Relaxed crystal structures

DyIr2Si2 (P4/nmm), relaxed in r2SCAN:
{"group": "P4/nmm", "origin": 2, "cell": {"a": 4.104, "c": 9.801}, "sites": [["Dy", "2c", 0.25, 0.25, 0.2535], ["Ir", "2a", 0.75, 0.25, 0], ["Ir", "2c", 0.25, 0.25, 0.6286], ["Si", "2b", 0.75, 0.25, 0.5], ["Si", "2c", 0.25, 0.25, 0.8693]]}

NiIrSi (F-43m), relaxed in r2SCAN:
{"group": "F-43m", "cell": {"a": 5.442}, "sites": [["Ni", "4a", 0, 0, 0], ["Ir", "4b", 0.5, 0.5, 0.5], ["Si", "4c", 0.25, 0.25, 0.25]]}

NiIrSi (Pnma), relaxed in r2SCAN:
{"group": "Pnma", "cell": {"a": 5.581, "b": 3.709, "c": 6.987}, "sites": [["Ir", "4c", 0.0363, 0.25, 0.6816], ["Ni", "4c", 0.1462, 0.25, 0.0594], ["Si", "4c", 0.7488, 0.25, 0.1251]]}

CaIr4Si3 (P4/mmm), relaxed in r2SCAN:
{"group": "P4/mmm", "cell": {"a": 4.037, "c": 7.789}, "sites": [["Ca", "1a", 0, 0, 0], ["Ir", "4i", 0, 0.5, 0.3159], ["Si", "1b", 0, 0, 0.5], ["Si", "2h", 0.5, 0.5, 0.1619]]}

DyIr2Si2 (I4/mmm), relaxed in r2SCAN:
{"group": "I4/mmm", "cell": {"a": 4.06, "c": 9.908}, "sites": [["Dy", "2a", 0, 0, 0], ["Ir", "4d", 0, 0.5, 0.25], ["Si", "4e", 0, 0, 0.3779]]}

Y2Ir3Si (R-3m), relaxed in r2SCAN:
{"group": "R-3m", "cell": {"a": 5.533, "c": 11.771}, "sites": [["Y", "6c", 0, 0, 0.374], ["Ir", "9d", 0.5, 0, 0.5], ["Si", "3a", 0, 0, 0]]}

Ir2ZrSi (Cmcm), relaxed in r2SCAN:
{"group": "Cmcm", "cell": {"a": 3.728, "b": 9.637, "c": 6.904}, "sites": [["Ir", "8f", 0, 0.1394, 0.0468], ["Zr", "4c", 0, 0.4415, 0.25], ["Si", "4c", 0, 0.7245, 0.25]]}

Ir2ZrSi (Pnma), relaxed in r2SCAN:
{"group": "Pnma", "cell": {"a": 6.867, "b": 6.936, "c": 5.224}, "sites": [["Zr", "4c", 0.0241, 0.25, 0.124], ["Ir", "8d", 0.1861, 0.0462, 0.6001], ["Si", "4c", 0.3908, 0.25, 0.8729]]}

Ho2Ir2Si (C2/c), relaxed in r2SCAN:
{"group": "C2/c", "cell": {"a": 9.731, "b": 5.433, "c": 7.501, "beta": 102.27}, "sites": [["Ho", "8f", 0.1493, 0.1376, 0.1497], ["Ir", "8f", 0.1289, 0.3648, 0.505], ["Si", "4e", 0, 0.6135, 0.25]]}

Ho2Ir2Si (Immm), relaxed in r2SCAN:
{"group": "Immm", "cell": {"a": 3.928, "b": 5.689, "c": 8.649}, "sites": [["Ho", "4i", 0, 0, 0.3038], ["Ir", "4g", 0, 0.251, 0], ["Si", "2b", 0, 0.5, 0.5]]}
